Relaxed structures: Zr4FeAg

The outermost plane of Zr on both faces of a (110) film of Zr4FeAg was replaced by Ti, Hf or Ta. The film has 24 atoms in its cell. They relaxed, at the in-plane lattice that an earlier step gave it.

A (110) film of Zr4FeAg, about 9 Å thick, relaxed in PBEsol:
24
Lattice="5.4687 0 0 0 9.2026 0 0 0 21.8401" pbc="T T F"
Zr 0 3.634 6.759
Zr 2.734 5.569 6.759
Zr 2.734 2.55 8.074
Zr 0 6.653 8.074
Ag 1.367 0 8.278
Ag 4.102 0 8.278
Fe 1.367 4.601 8.464
Fe 4.102 4.601 8.464
Zr 0 2.328 9.506
Zr 2.734 6.875 9.506
Zr 2.734 0.804 10.946
Zr 2.734 3.797 10.895
Zr 0 5.406 10.895
Zr 0 8.398 10.946
Zr 0 2.273 12.334
Zr 2.734 6.929 12.334
Fe 1.367 0 13.376
Fe 4.102 0 13.376
Ag 1.367 4.601 13.562
Ag 4.102 4.601 13.562
Zr 2.734 2.051 13.766
Zr 0 7.151 13.766
Zr 0 0.967 15.081
Zr 2.734 8.235 15.081

A (110) film of Zr4FeAg, about 9 Å thick, with Ti for the outermost Zr, relaxed in PBEsol:
24
Lattice="5.4687 0 0 0 9.2026 0 0 0 21.325" pbc="T T F"
Ti 0 3.732 6.721
Ti 2.734 5.471 6.721
Zr 2.734 2.535 7.805
Zr 0 6.668 7.805
Ag 1.367 0 8.021
Ag 4.102 0 8.021
Fe 1.367 4.601 8.251
Fe 4.102 4.601 8.251
Zr 0 2.295 9.245
Zr 2.734 6.907 9.245
Zr 2.734 3.772 10.641
Zr 0 5.43 10.641
Zr 2.734 0.829 10.684
Zr 0 8.374 10.684
Zr 0 2.306 12.08
Zr 2.734 6.896 12.08
Fe 1.367 0 13.074
Fe 4.102 0 13.074
Ag 1.367 4.601 13.304
Ag 4.102 4.601 13.304
Zr 2.734 2.067 13.52
Zr 0 7.136 13.52
Ti 0 0.87 14.604
Ti 2.734 8.333 14.604

A (110) film of Zr4FeAg, about 9 Å thick, with Hf for the outermost Zr, relaxed in PBEsol:
24
Lattice="5.4687 0 0 0 9.2026 0 0 0 21.325" pbc="T T F"
Hf 0 3.669 6.528
Hf 2.734 5.534 6.528
Zr 2.734 2.558 7.798
Zr 0 6.644 7.798
Ag 1.367 0 8.018
Ag 4.102 0 8.018
Fe 1.367 4.601 8.243
Fe 4.102 4.601 8.243
Zr 0 2.313 9.241
Zr 2.734 6.889 9.241
Zr 2.734 3.791 10.638
Zr 0 5.412 10.638
Zr 2.734 0.81 10.687
Zr 0 8.392 10.687
Zr 0 2.288 12.084
Zr 2.734 6.915 12.084
Fe 1.367 0 13.082
Fe 4.102 0 13.082
Ag 1.367 4.601 13.307
Ag 4.102 4.601 13.307
Zr 2.734 2.043 13.527
Zr 0 7.16 13.527
Hf 0 0.933 14.797
Hf 2.734 8.27 14.797

A (110) film of Zr4FeAg, about 9 Å thick, with Ta for the outermost Zr, relaxed in PBEsol:
24
Lattice="5.4687 0 0 0 9.2026 0 0 0 21.325" pbc="T T F"
Ta 0 3.672 6.827
Ta 2.734 5.53 6.827
Zr 2.734 2.508 7.749
Zr 0 6.695 7.749
Ag 1.367 0 7.987
Ag 4.102 0 7.987
Fe 1.367 4.601 8.392
Fe 4.102 4.601 8.392
Zr 0 2.221 9.246
Zr 2.734 6.982 9.246
Zr 2.734 0.836 10.673
Zr 2.734 3.765 10.652
Zr 0 5.437 10.652
Zr 0 8.367 10.673
Zr 0 2.38 12.079
Zr 2.734 6.822 12.079
Fe 1.367 0 12.933
Fe 4.102 0 12.933
Ag 1.367 4.601 13.338
Ag 4.102 4.601 13.338
Zr 2.734 2.094 13.576
Zr 0 7.109 13.576
Ta 0 0.929 14.498
Ta 2.734 8.274 14.498
